Relaxed structures: P63/mmc Re(10-10) on Fm-3m CaS(100)

4 cells of Re(10-10) on 3 of CaS(100), with [1-210] along [001]; the film is strained by +3.3% and −4.2% in the plane and +0.7% along its normal. The learned potential PET-MAD placed the film on the substrate, for up to three pairs of terminations. DFT then relaxed up to 6 Å on each side of the interface, with the rest of the substrate held and the rest of the film rigid, and the same atoms of each slab alone.

The interface (Ca21Re40S21), relaxed in r2SCAN+rVV10:
82
Lattice="4.0193 4.0193 0 -8.0386 4.0193 0 0 0 43.2" pbc="T T F"
S -2.006 2.008 6.735
S -6.026 6.027 6.735
S -2.007 6.027 6.735
Ca -4.016 4.017 6.817
Ca 0.003 4.017 6.817
Ca -4.016 8.036 6.817
S 0 -0.001 9.61
Ca -2.007 2.009 9.575
S -4.019 4.019 9.61
S 0.001 4.019 9.61
Ca -6.027 6.028 9.575
Ca -2.007 6.028 9.575
Ca 0 0 12.433
S -2.01 2.01 12.433
S 2.01 2.01 12.433
Ca -4.019 4.019 12.433
Ca 0 4.019 12.433
S -2.01 6.029 12.433
S 0 0 15.275
Ca -2.01 2.01 15.275
Ca 2.01 2.01 15.275
S -4.019 4.019 15.275
S 0 4.019 15.275
Ca -2.01 6.029 15.275
Ca 0 0 18.117
S -2.01 2.01 18.117
S 2.01 2.01 18.117
Ca -4.019 4.019 18.117
Ca 0 4.019 18.117
S -2.01 6.029 18.117
Ca 2.009 2.01 20.913
S -4.037 4.036 20.929
S 0.017 4.002 20.929
S 0 0 20.956
Ca -2.029 2.029 20.974
Ca -1.991 6.01 20.974
Ca -0.001 0 23.723
Ca 0.036 3.985 23.742
Ca -4.056 4.054 23.741
S 2.009 2.01 23.763
S -2.088 2.087 23.815
S -1.932 5.951 23.815
Re 2.007 2.012 26.214
Re -2.974 2.978 26.36
Re -1.05 5.065 26.359
Re -0.002 0.003 26.608
Re -0.473 2.552 27.074
Re -5.506 3.541 27.081
Re 1.487 4.508 27.082
Re -3.545 5.498 27.075
Re 1.03 1.034 28.735
Re -4.021 2.013 28.665
Re 2.986 2.992 28.735
Re -2.011 4.022 28.676
Re 0.501 3.527 29.436
Re -4.522 4.519 29.436
Re -1.508 1.514 29.451
Re -2.514 6.532 29.451
Re -0.001 0.004 31.1
Re 2.008 2.014 31.096
Re -3.008 3.015 31.076
Re -1.014 5.031 31.076
Re -0.504 2.515 31.84
Re -5.528 3.52 31.84
Re 1.506 4.525 31.84
Re -3.518 5.53 31.84
Re 1.002 1.008 33.464
Re -4.022 2.013 33.464
Re 3.012 3.018 33.464
Re -2.012 4.022 33.464
Re -1.507 1.512 34.274
Re 0.503 3.521 34.274
Re -4.521 4.526 34.274
Re -2.512 6.536 34.274
Re 0 0.006 35.871
Re 2.01 2.016 35.871
Re -3.014 3.021 35.871
Re -1.004 5.03 35.871
Re -0.505 2.516 36.515
Re -5.529 3.521 36.515
Re 1.505 4.526 36.515
Re -3.519 5.531 36.515

The strained slab of P63/mmc Re(10-10) alone (Re40), relaxed in r2SCAN+rVV10:
40
Lattice="4.0193 4.0193 0 -8.0386 4.0193 0 0 0 24" pbc="T T F"
Re -0.002 0.004 6.966
Re 2.008 2.013 6.966
Re -3.016 3.018 6.966
Re -1.006 5.028 6.966
Re -0.503 2.517 7.604
Re -5.527 3.522 7.604
Re 1.507 4.526 7.604
Re -3.517 5.531 7.604
Re 1.004 1.009 9.237
Re -4.02 2.014 9.237
Re 3.014 3.018 9.237
Re -2.011 4.023 9.237
Re -1.508 1.511 9.981
Re 0.502 3.521 9.981
Re -4.522 4.526 9.981
Re -2.513 6.535 9.981
Re -0.001 0.004 11.627
Re 2.009 2.014 11.627
Re -3.015 3.019 11.627
Re -1.006 5.029 11.627
Re -0.503 2.516 12.381
Re -5.527 3.521 12.381
Re 1.506 4.526 12.381
Re -3.518 5.53 12.381
Re 1.003 1.008 14.006
Re -4.022 2.013 14.006
Re 3.012 3.018 14.006
Re -2.012 4.023 14.006
Re -1.507 1.512 14.815
Re 0.503 3.522 14.815
Re -4.521 4.527 14.815
Re -2.511 6.536 14.815
Re 0.001 0.007 16.413
Re 2.01 2.016 16.413
Re -3.014 3.021 16.413
Re -1.004 5.031 16.413
Re -0.505 2.517 17.056
Re -5.529 3.522 17.056
Re 1.505 4.527 17.056
Re -3.519 5.531 17.056
